Relaxed point defects in TiSiTe4 (Cmc21)

Each is one defect in a periodic cell, named by the atoms that it adds and removes. Nearby atoms may have rearranged, and its site needn't be the most stable one. Unless it was free, the lattice is the bulk crystal's, which may come from another functional.

One interstitial Te atom (Si8Te33Ti8, charge -4), loosely relaxed in r2SCAN+rVV10:
49
Lattice="5.8156 7.9415 0 3.8771 0 10.746 9.6927 -7.9415 0" pbc="T T T"
Te 5.826 2.054 0.238
Te 9.696 2.095 0.206
Te 7.718 -5.861 0.299
Te 1.915 2.021 0.314
Si 5.82 -4.067 0.632
Te 3.862 -1.846 0.554
Te 7.762 -1.783 0.56
Te 11.639 -1.568 0.627
Si 3.862 3.724 0.649
Si 7.794 3.809 0.575
Te 5.748 6.21 0.649
Si 9.645 -4.149 0.679
Ti 7.733 5.579 2.546
Ti 13.532 -2.458 2.647
Ti 9.691 -2.38 2.644
Ti 5.889 -2.304 2.612
Te 15.492 -0.373 3.02
Te 11.667 -0.386 3.08
Te 7.851 2.894 3.191
Te 3.894 -0.562 3.368
Te 7.818 -0.54 3.392
Te 7.938 -4.379 3.539
Te 11.524 -4.334 3.506
Te 5.104 3.294 3.649
Te 10.592 3.298 3.685
Te 7.753 5.715 5.459
Te 9.706 -1.972 5.689
Te 13.555 -2.008 5.693
Te 5.856 -1.919 5.7
Te 15.484 1.65 6.02
Si 9.797 4.179 6.044
Si 11.65 -3.767 6.078
Si 7.778 -3.681 6.064
Te 11.613 1.51 6.112
Te 7.728 1.645 6.106
Te 3.798 1.734 6.105
Si 5.717 4.103 6.069
Ti 9.669 2.426 8.026
Ti 13.575 2.454 7.998
Ti 11.661 -5.523 8.068
Ti 5.733 2.375 8.057
Te 15.523 0.333 8.408
Te 11.646 0.347 8.582
Te 7.749 0.377 8.618
Te 3.839 0.391 8.693
Te 9.698 -3.577 8.83
Te 11.612 4.37 8.774
Te 13.581 -3.571 8.903
Te 7.723 4.371 8.859

One interstitial Te atom (Si8Te33Ti8, charge +1, atomic moments summing to 0.8 μB), relaxed in r2SCAN+rVV10:
49
Lattice="5.8156 7.9415 0 3.8771 0 10.746 9.6927 -7.9415 0" pbc="T T T"
Te 7.724 -5.973 0.221
Te 9.687 1.956 0.234
Te 1.97 1.942 0.31
Te 5.844 1.981 0.296
Te 4.166 -1.66 0.451
Te 7.882 -1.752 0.64
Si 7.786 3.657 0.569
Si 5.819 -4.282 0.656
Si 9.717 -4.309 0.697
Te 11.678 -1.742 0.676
Si 3.899 3.656 0.867
Te 5.938 6.392 0.862
Ti 8.167 5.446 2.389
Ti 5.907 -2.528 2.612
Ti 9.675 -2.582 2.681
Ti 13.471 -2.474 2.749
Te 4.311 -0.274 2.8
Te 14.712 0.078 2.895
Te 7.814 -0.437 3.011
Te 11.42 -0.442 3.058
Te 7.76 -4.44 3.527
Te 11.683 -4.482 3.564
Te 9.745 3.563 3.566
Te 6.015 3.854 3.571
Te 7.469 7.387 4.169
Te 5.787 -1.969 5.614
Te 9.656 -2.025 5.661
Te 13.514 -1.982 5.694
Si 7.689 -3.704 6.049
Te 11.585 1.615 6.036
Te 7.699 1.699 6.035
Si 11.601 -3.71 6.075
Te 3.87 1.668 6.094
Te 15.396 1.757 6.083
Si 9.718 4.215 6.095
Si 5.759 4.254 6.129
Te 7.735 5.954 6.6
Ti 11.626 -5.491 8.027
Ti 9.701 2.42 8.046
Ti 13.514 2.486 8.031
Ti 5.805 2.423 8.078
Te 7.765 0.313 8.363
Te 11.628 0.363 8.44
Te 15.469 0.396 8.44
Te 3.908 0.372 8.496
Te 11.584 4.402 8.842
Te 9.685 -3.58 8.886
Te 13.569 -3.607 8.925
Te 7.757 4.188 9.04

One interstitial Te atom (Si8Te33Ti8, charge +3, atomic moments summing to 0.7 μB), loosely relaxed in r2SCAN+rVV10:
49
Lattice="5.8156 7.9415 0 3.8771 0 10.746 9.6927 -7.9415 0" pbc="T T T"
Te 9.872 2.287 0.063
Te 1.973 2.021 0.227
Te 5.803 2.096 0.213
Te 7.824 -5.947 0.281
Si 9.759 -4.241 0.562
Te 11.746 -1.618 0.612
Si 7.738 3.879 0.639
Te 5.887 6.322 0.642
Te 4.027 -1.619 0.709
Si 3.882 3.775 0.661
Te 7.875 -1.475 0.836
Si 6.078 -4.15 0.854
Te 8.412 1.142 2.276
Ti 9.926 -2.581 2.553
Ti 13.658 -2.426 2.649
Ti 7.82 5.565 2.669
Ti 5.949 -2.422 2.786
Te 11.714 -0.397 3.043
Te 15.597 -0.332 3.047
Te 4.092 -0.305 3.093
Te 11.727 -4.418 3.495
Te 5.896 3.619 3.482
Te 9.793 3.673 3.542
Te 7.939 -4.402 3.594
Te 8.221 -1.064 4.048
Te 13.532 -1.961 5.607
Te 7.722 5.975 5.644
Te 5.71 -2.062 5.778
Si 11.673 -3.748 6.021
Te 3.865 1.638 6.021
Te 15.464 1.602 6.012
Si 5.766 4.277 6.023
Si 7.634 -3.796 6.128
Te 11.504 1.561 6.054
Te 7.643 1.748 6.075
Si 9.558 4.208 6.137
Te 9.581 -2.036 6.459
Ti 11.65 -5.532 8.009
Ti 13.493 2.342 7.969
Ti 5.774 2.517 8.027
Ti 9.628 2.458 8.038
Te 15.496 0.302 8.383
Te 3.863 0.376 8.421
Te 7.687 0.393 8.438
Te 11.595 0.341 8.5
Te 13.473 -3.517 8.837
Te 11.624 4.362 8.803
Te 9.619 -3.741 8.933
Te 7.719 4.416 8.867

One interstitial Te atom (Si8Te33Ti8, charge -1, atomic moments summing to 0.7 μB), loosely relaxed in r2SCAN+rVV10:
49
Lattice="5.8156 7.9415 0 3.8771 0 10.746 9.6927 -7.9415 0" pbc="T T T"
Te 7.682 -5.805 0.266
Te 1.844 2.054 0.341
Te 9.63 2.138 0.264
Te 5.744 2.023 0.353
Si 5.748 -4.081 0.625
Si 9.649 -4.137 0.717
Te 3.745 -1.777 0.68
Te 7.752 -1.599 0.667
Te 11.63 -1.598 0.712
Si 3.816 3.739 0.737
Si 7.66 3.803 0.687
Te 5.738 6.364 0.692
Ti 5.753 -2.334 2.603
Ti 9.73 -2.404 2.704
Ti 13.524 -2.426 2.71
Ti 7.602 5.559 2.697
Te 7.724 -0.439 3.142
Te 15.438 -0.345 3.119
Te 3.787 -0.472 3.227
Te 11.603 -0.462 3.187
Te 11.463 2.945 3.254
Te 11.697 -4.353 3.564
Te 5.609 3.593 3.586
Te 8.415 -4.604 3.686
Te 8.745 3.29 3.767
Te 5.72 -2.182 5.514
Te 9.65 -1.937 5.725
Te 13.492 -1.936 5.761
Te 7.625 6.023 5.775
Si 7.752 -3.745 6.078
Si 11.567 -3.673 6.101
Te 11.537 1.637 6.093
Te 15.444 1.621 6.13
Te 3.8 1.717 6.082
Si 9.489 4.196 6.108
Si 5.708 4.267 6.124
Te 7.625 1.506 6.188
Ti 11.563 -5.421 8.067
Ti 9.589 2.433 8.091
Ti 5.724 2.497 8.103
Ti 13.505 2.479 8.055
Te 3.795 0.416 8.461
Te 11.581 0.434 8.618
Te 15.458 0.437 8.597
Te 7.646 0.401 8.664
Te 9.618 -3.486 8.832
Te 13.511 -3.503 8.938
Te 11.52 4.403 8.883
Te 7.679 4.387 8.964

One interstitial Te atom (Si8Te33Ti8, charge -3, atomic moments summing to 0.7 μB), loosely relaxed in r2SCAN+rVV10:
49
Lattice="5.8156 7.9415 0 3.8771 0 10.746 9.6927 -7.9415 0" pbc="T T T"
Te 5.833 2.057 0.229
Te 9.686 2.104 0.213
Te 7.718 -5.867 0.309
Te 1.929 1.998 0.311
Te 3.866 -1.855 0.53
Si 5.785 -4.09 0.643
Te 7.798 -1.672 0.646
Te 11.639 -1.592 0.64
Si 3.87 3.723 0.639
Si 7.791 3.838 0.566
Te 5.746 6.26 0.649
Si 9.686 -4.196 0.703
Ti 7.756 5.613 2.541
Ti 13.516 -2.467 2.648
Ti 5.852 -2.341 2.621
Ti 9.733 -2.429 2.668
Te 15.49 -0.385 3.04
Te 11.659 -0.377 3.07
Te 7.817 2.924 3.191
Te 7.796 -0.528 3.256
Te 3.899 -0.553 3.366
Te 7.922 -4.37 3.54
Te 11.53 -4.368 3.528
Te 5.075 3.269 3.675
Te 10.564 3.28 3.676
Te 7.745 5.721 5.457
Te 9.718 -1.979 5.708
Te 13.551 -1.998 5.713
Te 5.857 -1.932 5.688
Te 15.495 1.653 6.038
Si 9.79 4.17 6.034
Si 7.778 -3.686 6.067
Si 11.635 -3.745 6.095
Te 11.63 1.531 6.099
Te 3.824 1.65 6.125
Te 7.734 1.613 6.07
Si 5.727 4.12 6.069
Ti 9.684 2.421 8.01
Ti 13.58 2.463 8.007
Ti 11.641 -5.499 8.073
Ti 5.751 2.388 8.059
Te 15.516 0.357 8.436
Te 11.656 0.345 8.553
Te 3.821 0.373 8.606
Te 7.75 0.386 8.613
Te 7.724 4.367 8.848
Te 11.613 4.377 8.765
Te 9.713 -3.554 8.85
Te 13.568 -3.57 8.932

Ti in place of one Si atom (Si7Te32Ti9, charge +2), loosely relaxed in r2SCAN+rVV10:
48
Lattice="5.8156 7.9415 0 3.8771 0 10.746 9.6927 -7.9415 0" pbc="T T T"
Te 7.715 -6.034 0.319
Te 1.97 1.993 0.334
Te 5.832 1.986 0.262
Te 9.661 1.95 0.283
Si 5.781 -4.287 0.727
Ti 9.639 -4.247 0.703
Te 7.884 -1.844 0.696
Te 3.963 -1.676 0.676
Si 3.933 3.714 0.686
Si 7.774 3.704 0.681
Te 5.867 6.283 0.68
Te 11.602 -1.78 0.756
Ti 5.795 -2.511 2.695
Ti 13.644 -2.479 2.674
Ti 7.778 5.45 2.682
Ti 9.792 -2.296 3.011
Te 7.722 -0.407 3.031
Te 3.878 -0.426 3.088
Te 15.563 -0.424 3.101
Te 11.717 -0.326 3.104
Te 11.62 -4.367 3.473
Te 7.856 -4.324 3.517
Te 5.831 3.512 3.514
Te 9.724 3.505 3.548
Te 13.566 -2.004 5.604
Te 5.799 -1.98 5.665
Te 7.738 5.941 5.667
Te 9.683 -1.881 5.845
Te 7.723 1.692 6.038
Te 11.594 1.681 6.048
Si 5.8 4.218 6.043
Si 11.585 -3.664 6.066
Si 7.756 -3.636 6.096
Te 3.82 1.682 6.052
Te 15.448 1.657 6.062
Si 9.678 4.237 6.059
Ti 9.666 2.486 8.042
Ti 11.588 -5.462 8.056
Ti 5.777 2.503 8.057
Ti 13.539 2.475 8.053
Te 3.856 0.403 8.436
Te 7.695 0.439 8.448
Te 11.613 0.404 8.44
Te 15.503 0.394 8.451
Te 13.498 -3.484 8.859
Te 7.707 4.389 8.915
Te 11.607 4.384 8.905
Te 9.66 -3.598 8.964

Ti in place of one Si atom (Si7Te32Ti9, charge +4), loosely relaxed in r2SCAN+rVV10:
48
Lattice="5.8156 7.9415 0 3.8771 0 10.746 9.6927 -7.9415 0" pbc="T T T"
Te 7.994 -5.586 0.122
Te 1.937 2.023 0.258
Te 5.824 1.99 0.301
Te 9.777 2.004 0.262
Si 5.844 -4.127 0.669
Te 3.916 -1.665 0.666
Si 3.916 3.729 0.683
Si 7.803 3.704 0.692
Te 5.874 6.248 0.737
Te 7.896 -1.663 0.771
Te 11.6 -1.708 0.762
Ti 9.78 -5.725 2.15
Ti 5.816 -2.422 2.672
Ti 13.571 -2.45 2.67
Ti 7.831 5.434 2.708
Ti 9.726 -2.179 2.884
Te 3.89 -0.391 3.074
Te 7.714 -0.277 3.112
Te 11.726 -0.267 3.084
Te 15.553 -0.332 3.161
Te 7.82 -4.344 3.491
Te 11.66 -4.321 3.517
Te 9.779 3.512 3.507
Te 5.851 3.587 3.516
Te 5.807 -2.015 5.636
Te 13.524 -2.013 5.662
Te 9.667 -1.949 5.747
Te 7.733 5.917 5.678
Te 3.827 1.606 6.007
Si 9.665 4.214 6.038
Si 7.727 -3.689 6.119
Si 11.581 -3.691 6.11
Te 11.54 1.623 6.108
Te 15.383 1.555 6.089
Te 7.703 1.683 6.069
Si 5.769 4.215 6.068
Ti 11.552 -5.547 7.934
Ti 5.734 2.443 8.056
Ti 13.507 2.446 8.069
Ti 9.632 2.479 8.08
Te 3.843 0.312 8.378
Te 7.719 0.387 8.446
Te 15.481 0.326 8.51
Te 11.587 0.366 8.508
Te 13.45 -3.742 8.884
Te 9.673 -3.596 8.861
Te 7.669 4.391 8.916
Te 11.585 4.383 8.911

Ti in place of one Si atom (Si7Te32Ti9, charge -2), loosely relaxed in r2SCAN+rVV10:
48
Lattice="5.8156 7.9415 0 3.8771 0 10.746 9.6927 -7.9415 0" pbc="T T T"
Te 1.874 2.063 0.246
Te 7.763 -5.89 0.34
Te 5.799 2.004 0.256
Te 9.673 2.02 0.321
Te 5.762 5.971 0.572
Te 7.898 -1.838 0.735
Te 11.505 -1.825 0.71
Te 3.896 -1.62 0.679
Si 3.924 3.761 0.653
Si 7.692 3.75 0.674
Si 5.799 -4.241 0.757
Ti 9.747 -5.708 2.154
Ti 13.626 -2.391 2.614
Ti 5.799 -2.455 2.69
Ti 7.689 5.521 2.666
Ti 9.725 -2.394 2.824
Te 7.716 -0.351 3.025
Te 11.701 -0.326 2.995
Te 3.884 -0.372 3.081
Te 15.596 -0.212 3.218
Te 11.702 -4.337 3.525
Te 5.824 3.591 3.491
Te 9.683 3.58 3.524
Te 7.774 -4.365 3.593
Te 13.585 -1.946 5.587
Te 5.827 -2.009 5.663
Te 9.711 -1.962 5.741
Te 7.731 5.959 5.691
Te 3.824 1.647 6.034
Te 7.745 1.654 6.013
Si 5.76 4.245 6.042
Si 7.793 -3.713 6.149
Si 11.687 -3.66 6.121
Te 11.617 1.642 6.083
Si 9.668 4.248 6.055
Te 15.503 1.692 6.165
Ti 5.726 2.493 7.992
Ti 9.669 2.473 8.024
Ti 11.67 -5.426 8.074
Ti 13.581 2.447 8.105
Te 7.688 0.414 8.431
Te 3.858 0.41 8.479
Te 11.624 0.37 8.48
Te 15.551 0.403 8.585
Te 13.562 -3.552 8.765
Te 7.706 4.338 8.862
Te 11.632 4.355 8.885
Te 9.689 -3.575 8.982

Ti in place of one Si atom (Si7Te32Ti9, charge -4), loosely relaxed in r2SCAN+rVV10:
48
Lattice="5.8156 7.9415 0 3.8771 0 10.746 9.6927 -7.9415 0" pbc="T T T"
Te 7.79 -5.935 0.293
Te 1.885 1.987 0.292
Te 5.82 1.978 0.281
Te 9.662 1.96 0.312
Te 7.832 -1.954 0.626
Te 11.559 -1.905 0.621
Si 5.834 -4.287 0.733
Te 3.946 -1.68 0.693
Si 3.83 3.665 0.686
Si 7.765 3.688 0.704
Te 5.828 6.199 0.68
Ti 9.701 -4.013 0.94
Ti 13.601 -2.46 2.635
Ti 5.801 -2.448 2.668
Ti 7.765 5.453 2.66
Ti 9.69 -2.022 2.906
Te 15.54 -0.399 3.046
Te 3.816 -0.445 3.208
Te 7.632 -0.292 3.17
Te 11.741 -0.267 3.203
Te 7.87 -4.264 3.498
Te 11.58 -4.289 3.451
Te 9.742 3.527 3.547
Te 5.823 3.562 3.473
Te 13.571 -2.025 5.591
Te 5.816 -2.005 5.662
Te 7.751 5.921 5.663
Te 9.712 -1.924 5.824
Te 3.881 1.904 5.893
Si 11.654 -3.732 6.044
Te 15.482 1.608 6.049
Te 7.797 1.667 6.031
Si 5.722 4.144 6.027
Si 7.796 -3.672 6.1
Te 11.66 1.791 6.079
Si 9.695 4.223 6.084
Ti 11.708 -5.542 8.009
Ti 5.705 2.385 7.994
Ti 9.689 2.471 8.07
Ti 13.563 2.453 8.074
Te 15.481 0.325 8.442
Te 7.697 0.38 8.417
Te 11.591 0.385 8.464
Te 3.821 0.401 8.647
Te 13.563 -3.598 8.849
Te 9.705 -3.657 8.947
Te 7.694 4.312 8.892
Te 11.627 4.371 8.93

Ti in place of one Si atom (Si7Te32Ti9, charge +1, atomic moments summing to 0.9 μB), loosely relaxed in r2SCAN+rVV10:
48
Lattice="5.8156 7.9415 0 3.8771 0 10.746 9.6927 -7.9415 0" pbc="T T T"
Te 5.817 1.975 0.246
Te 7.732 -5.964 0.304
Te 1.943 1.994 0.291
Te 9.656 1.961 0.275
Si 5.782 -4.294 0.729
Te 7.843 -1.792 0.709
Te 11.547 -1.804 0.698
Te 3.92 -1.679 0.664
Si 3.899 3.682 0.688
Si 7.752 3.692 0.659
Te 5.808 6.279 0.67
Ti 9.694 -4.226 1.088
Ti 5.774 -2.488 2.672
Ti 13.624 -2.491 2.671
Ti 7.765 5.444 2.65
Ti 9.709 -2.158 2.994
Te 7.681 -0.323 3.047
Te 11.756 -0.322 3.03
Te 3.851 -0.416 3.071
Te 15.564 -0.439 3.095
Te 7.855 -4.308 3.48
Te 11.598 -4.334 3.493
Te 5.836 3.519 3.52
Te 9.731 3.506 3.524
Te 5.812 -2.009 5.629
Te 13.567 -2.004 5.646
Te 7.756 5.935 5.653
Te 9.695 -1.887 5.84
Te 3.839 1.687 6.046
Te 7.723 1.678 6.018
Te 11.612 1.661 6.023
Si 5.805 4.227 6.049
Si 9.689 4.216 6.048
Si 7.788 -3.654 6.092
Si 11.596 -3.662 6.102
Te 15.48 1.645 6.056
Ti 5.786 2.494 8.041
Ti 9.676 2.469 8.025
Ti 13.564 2.466 8.041
Ti 11.608 -5.467 8.065
Te 3.853 0.385 8.42
Te 7.711 0.418 8.419
Te 11.639 0.394 8.42
Te 15.513 0.382 8.446
Te 7.74 4.368 8.907
Te 11.623 4.372 8.882
Te 9.677 -3.6 8.963
Te 13.545 -3.579 9.009

Ti in place of one Si atom (Si7Te32Ti9, charge +3, atomic moments summing to 0.7 μB), relaxed in r2SCAN+rVV10:
48
Lattice="5.8156 7.9415 0 3.8771 0 10.746 9.6927 -7.9415 0" pbc="T T T"
Te 7.911 -5.71 0.185
Te 1.927 2.019 0.259
Te 5.82 1.991 0.302
Te 9.741 1.996 0.28
Si 5.827 -4.18 0.698
Te 3.93 -1.685 0.664
Si 3.902 3.701 0.688
Si 7.791 3.685 0.696
Te 5.865 6.26 0.719
Te 7.881 -1.692 0.761
Te 11.576 -1.724 0.756
Ti 9.746 -5.706 2.131
Ti 13.564 -2.454 2.656
Ti 5.803 -2.431 2.668
Ti 7.821 5.441 2.696
Ti 9.694 -2.191 2.89
Te 3.865 -0.389 3.059
Te 7.701 -0.283 3.095
Te 11.696 -0.283 3.075
Te 15.525 -0.332 3.129
Te 7.805 -4.321 3.52
Te 11.65 -4.331 3.532
Te 9.754 3.526 3.514
Te 5.825 3.594 3.514
Te 5.806 -2.006 5.639
Te 13.53 -2.017 5.668
Te 7.748 5.921 5.68
Te 9.682 -1.927 5.762
Te 3.827 1.623 6.002
Te 7.722 1.688 6.046
Si 7.747 -3.662 6.133
Si 11.589 -3.68 6.13
Te 11.566 1.648 6.087
Te 15.418 1.581 6.088
Si 5.782 4.221 6.062
Si 9.679 4.218 6.051
Ti 11.599 -5.523 7.981
Ti 5.759 2.454 8.024
Ti 9.656 2.481 8.066
Ti 13.544 2.46 8.066
Te 3.857 0.319 8.36
Te 7.728 0.407 8.434
Te 15.497 0.34 8.491
Te 11.62 0.386 8.48
Te 13.5 -3.713 8.884
Te 9.688 -3.594 8.896
Te 7.695 4.379 8.922
Te 11.601 4.381 8.915

Ti in place of one Si atom (Si7Te32Ti9, charge -1, atomic moments summing to 0.8 μB), loosely relaxed in r2SCAN+rVV10:
48
Lattice="5.8156 7.9415 0 3.8771 0 10.746 9.6927 -7.9415 0" pbc="T T T"
Te 1.892 2.053 0.22
Te 7.755 -5.905 0.326
Te 5.797 2.006 0.259
Te 9.664 2.017 0.327
Si 3.923 3.76 0.644
Te 5.754 5.998 0.589
Te 7.877 -1.82 0.747
Te 11.486 -1.822 0.712
Te 3.913 -1.638 0.669
Si 7.698 3.748 0.672
Si 5.795 -4.253 0.757
Ti 9.751 -5.721 2.107
Ti 13.613 -2.391 2.604
Ti 5.802 -2.468 2.685
Ti 7.706 5.53 2.653
Ti 9.715 -2.369 2.87
Te 7.702 -0.354 3.045
Te 11.715 -0.326 2.995
Te 3.887 -0.393 3.076
Te 15.591 -0.198 3.226
Te 11.696 -4.355 3.528
Te 5.826 3.607 3.486
Te 9.685 3.577 3.522
Te 7.771 -4.386 3.592
Te 13.574 -1.962 5.575
Te 5.839 -2.02 5.655
Te 7.745 5.958 5.682
Te 9.711 -1.955 5.78
Te 3.817 1.648 6.03
Te 7.75 1.667 6.014
Si 5.774 4.255 6.036
Si 11.678 -3.659 6.138
Te 11.622 1.641 6.088
Si 9.677 4.243 6.05
Si 7.8 -3.712 6.156
Te 15.497 1.672 6.199
Ti 5.738 2.501 7.979
Ti 9.667 2.478 8.026
Ti 11.677 -5.421 8.083
Ti 13.567 2.452 8.118
Te 3.861 0.41 8.446
Te 7.695 0.424 8.425
Te 11.62 0.374 8.485
Te 15.549 0.398 8.58
Te 13.559 -3.544 8.763
Te 7.707 4.354 8.857
Te 11.63 4.365 8.886
Te 9.688 -3.581 8.986

Ti in place of one Si atom (Si7Te32Ti9, charge -3, atomic moments summing to 0.7 μB), loosely relaxed in r2SCAN+rVV10:
48
Lattice="5.8156 7.9415 0 3.8771 0 10.746 9.6927 -7.9415 0" pbc="T T T"
Te 7.783 -5.923 0.305
Te 1.889 1.998 0.304
Te 5.819 1.973 0.26
Te 9.659 1.969 0.296
Te 11.559 -1.877 0.645
Si 5.817 -4.284 0.737
Te 7.834 -1.889 0.661
Te 3.941 -1.677 0.703
Si 3.85 3.657 0.685
Si 7.754 3.69 0.683
Te 5.824 6.21 0.668
Ti 9.702 -4.041 1.024
Ti 13.622 -2.481 2.637
Ti 5.786 -2.459 2.678
Ti 7.757 5.449 2.655
Ti 9.716 -2.075 2.953
Te 15.55 -0.406 3.042
Te 7.652 -0.303 3.085
Te 11.749 -0.264 3.079
Te 3.819 -0.439 3.21
Te 7.867 -4.275 3.498
Te 11.591 -4.299 3.464
Te 5.826 3.543 3.47
Te 9.736 3.512 3.542
Te 13.573 -2.023 5.602
Te 5.807 -2.002 5.665
Te 7.737 5.922 5.657
Te 9.715 -1.921 5.85
Te 3.878 1.894 5.924
Te 7.763 1.65 6.021
Si 5.722 4.144 6.02
Si 7.802 -3.658 6.103
Si 11.655 -3.726 6.063
Te 15.488 1.62 6.05
Te 11.632 1.705 6.052
Si 9.676 4.228 6.064
Ti 11.702 -5.528 8.031
Ti 5.704 2.402 8.016
Ti 9.673 2.472 8.044
Ti 13.579 2.461 8.058
Te 15.497 0.346 8.445
Te 7.699 0.381 8.417
Te 11.622 0.397 8.443
Te 3.822 0.409 8.649
Te 13.557 -3.581 8.897
Te 7.706 4.317 8.893
Te 11.622 4.366 8.904
Te 9.7 -3.638 8.956

Ti in place of one Te atom (Si8Te31Ti9, charge +2, atomic moments summing to 1.7 μB), loosely relaxed in r2SCAN+rVV10:
48
Lattice="5.8156 7.9415 0 3.8771 0 10.746 9.6927 -7.9415 0" pbc="T T T"
Te 7.722 -5.906 0.234
Te 5.833 2.046 0.235
Te 1.925 1.976 0.253
Te 9.691 2.075 0.279
Si 5.827 -4.161 0.607
Si 9.703 -4.237 0.63
Te 11.656 -1.673 0.65
Te 7.85 -1.62 0.614
Te 5.779 6.294 0.635
Si 3.86 3.704 0.668
Si 7.753 3.767 0.656
Te 3.884 -1.156 1.467
Ti 9.741 -2.481 2.633
Ti 13.537 -2.482 2.648
Ti 6.099 -2.506 2.658
Ti 7.498 5.41 2.688
Te 11.643 -0.385 3.039
Te 15.506 -0.365 3.042
Te 7.796 -0.345 3.021
Te 7.838 -4.498 3.479
Te 11.659 -4.449 3.464
Te 5.789 3.401 3.487
Te 9.73 3.759 3.583
Ti 3.879 -1.472 4.117
Te 9.733 -2.018 5.59
Te 13.536 -2.049 5.609
Te 5.978 -1.859 5.77
Te 7.584 6.04 5.757
Te 3.84 1.534 5.938
Si 7.863 -3.788 5.989
Si 11.618 -3.771 5.997
Te 15.447 1.624 6.037
Te 11.597 1.742 6.04
Si 5.688 4.092 5.98
Te 7.802 1.678 6.073
Si 9.706 4.363 6.138
Ti 11.59 -5.491 8.003
Ti 5.821 2.435 8.018
Ti 13.541 2.524 8.047
Ti 9.718 2.568 8.06
Te 3.885 0.392 8.412
Te 11.629 0.431 8.406
Te 7.797 0.423 8.472
Te 15.467 0.42 8.465
Te 13.567 -3.599 8.839
Te 9.7 -3.502 8.832
Te 7.715 4.395 8.899
Te 11.664 4.48 8.913

Ti in place of one Te atom (Si8Te31Ti9, charge +4), loosely relaxed in r2SCAN+rVV10:
48
Lattice="5.8156 7.9415 0 3.8771 0 10.746 9.6927 -7.9415 0" pbc="T T T"
Te 7.722 -5.901 0.218
Te 1.939 2.01 0.204
Te 5.826 2.076 0.188
Te 9.682 2.073 0.244
Si 9.692 -4.196 0.614
Si 5.815 -4.145 0.591
Te 11.644 -1.655 0.65
Te 7.827 -1.627 0.63
Si 3.859 3.778 0.64
Si 7.762 3.809 0.624
Te 5.781 6.313 0.646
Te 3.89 -1.108 1.619
Ti 9.757 -2.478 2.637
Ti 6.13 -2.536 2.663
Ti 13.52 -2.463 2.652
Ti 7.465 5.399 2.673
Te 7.814 -0.358 3.038
Te 11.641 -0.37 3.04
Te 15.481 -0.358 3.055
Te 7.85 -4.523 3.472
Te 11.666 -4.467 3.462
Te 5.779 3.386 3.474
Te 9.716 3.738 3.566
Ti 3.885 -1.569 4.219
Te 9.754 -2.025 5.585
Te 13.526 -2.041 5.607
Te 7.564 6.052 5.738
Te 6.003 -1.865 5.764
Si 7.905 -3.803 5.972
Si 11.631 -3.791 5.997
Te 3.855 1.514 5.958
Te 15.47 1.607 6.042
Te 11.608 1.714 6.049
Si 5.658 4.092 5.958
Te 7.8 1.652 6.079
Si 9.707 4.323 6.15
Ti 11.601 -5.504 8.015
Ti 5.821 2.443 8.021
Ti 13.539 2.51 8.047
Ti 9.713 2.558 8.061
Te 3.889 0.395 8.445
Te 11.605 0.417 8.417
Te 7.792 0.413 8.49
Te 15.46 0.399 8.469
Te 13.568 -3.57 8.827
Te 9.695 -3.499 8.822
Te 7.714 4.437 8.855
Te 11.666 4.507 8.877

Ti in place of one Te atom (Si8Te31Ti9, charge +6), loosely relaxed in r2SCAN+rVV10:
48
Lattice="5.8156 7.9415 0 3.8771 0 10.746 9.6927 -7.9415 0" pbc="T T T"
Te 1.948 2.012 0.268
Te 7.746 -5.898 0.368
Te 5.811 2.013 0.372
Te 5.707 6.381 0.603
Si 9.755 -4.161 0.706
Te 11.673 -1.609 0.702
Te 7.958 -1.541 0.671
Si 3.851 3.772 0.653
Si 5.9 -4.146 0.844
Te 3.906 -1.665 0.768
Si 7.681 3.779 0.823
Te 9.703 2.1 1.163
Ti 9.758 -2.428 2.717
Ti 13.57 -2.45 2.687
Ti 6.05 -2.215 2.666
Ti 7.519 5.715 2.669
Te 15.373 -0.239 2.996
Te 11.68 -0.356 3.109
Te 7.887 -0.264 3.114
Ti 9.667 4.043 3.051
Te 3.865 -0.336 3.154
Te 7.842 -4.372 3.475
Te 11.672 -4.45 3.531
Te 5.841 3.524 3.467
Te 5.643 -2.413 5.357
Te 7.904 5.63 5.373
Te 13.612 -2.029 5.625
Te 9.679 -2.008 5.686
Si 9.597 3.542 5.7
Si 7.855 -3.82 6.027
Te 7.702 1.476 6.047
Si 5.727 4.096 6.017
Si 11.629 -3.725 6.06
Te 11.636 1.535 6.076
Te 15.513 1.618 6.131
Te 3.808 1.666 6.087
Ti 13.53 2.486 8.037
Ti 11.635 -5.431 8.13
Ti 5.815 2.441 8.094
Ti 9.67 2.448 8.134
Te 3.839 0.395 8.477
Te 11.633 0.376 8.542
Te 7.765 0.356 8.554
Te 15.442 0.434 8.571
Te 7.764 4.411 8.845
Te 13.579 -3.515 8.902
Te 9.584 -3.571 9.038
Te 11.621 4.337 8.99

Ti in place of one Te atom (Si8Te31Ti9, charge -2), loosely relaxed in r2SCAN+rVV10:
48
Lattice="5.8156 7.9415 0 3.8771 0 10.746 9.6927 -7.9415 0" pbc="T T T"
Te 7.71 -5.922 0.236
Te 1.926 1.985 0.236
Te 5.871 2.087 0.201
Te 9.69 2.099 0.285
Si 9.687 -4.237 0.627
Si 5.83 -4.134 0.646
Te 11.657 -1.8 0.647
Te 7.835 -1.547 0.555
Si 3.873 3.703 0.645
Te 5.786 6.356 0.622
Si 7.764 3.839 0.669
Te 3.853 -1.153 1.629
Ti 9.75 -2.487 2.609
Ti 13.527 -2.501 2.63
Ti 6.029 -2.462 2.691
Ti 7.497 5.448 2.734
Te 7.762 -0.355 3.007
Te 11.635 -0.373 2.984
Te 15.467 -0.393 3.108
Te 7.822 -4.455 3.409
Te 11.637 -4.448 3.431
Te 5.771 3.407 3.474
Te 9.69 3.678 3.56
Ti 3.845 -1.596 4.344
Te 9.752 -2.051 5.568
Te 13.501 -2.083 5.602
Te 6.128 -1.819 5.669
Te 7.417 6.132 5.788
Te 9.667 -6.091 5.94
Si 7.982 -3.916 5.942
Te 3.845 1.494 5.924
Si 11.558 -3.857 5.974
Te 11.598 1.793 6.024
Si 5.684 4.103 5.969
Te 7.877 1.753 6.061
Si 9.746 4.428 6.108
Ti 11.519 -5.58 8.008
Ti 5.814 2.415 8.002
Ti 13.659 2.419 8.038
Ti 9.76 2.614 8.032
Te 3.869 0.345 8.414
Te 11.647 0.408 8.393
Te 7.788 0.434 8.456
Te 15.48 0.412 8.746
Te 13.546 -3.65 8.815
Te 9.7 -3.5 8.86
Te 7.707 4.405 8.876
Te 11.718 4.467 8.879
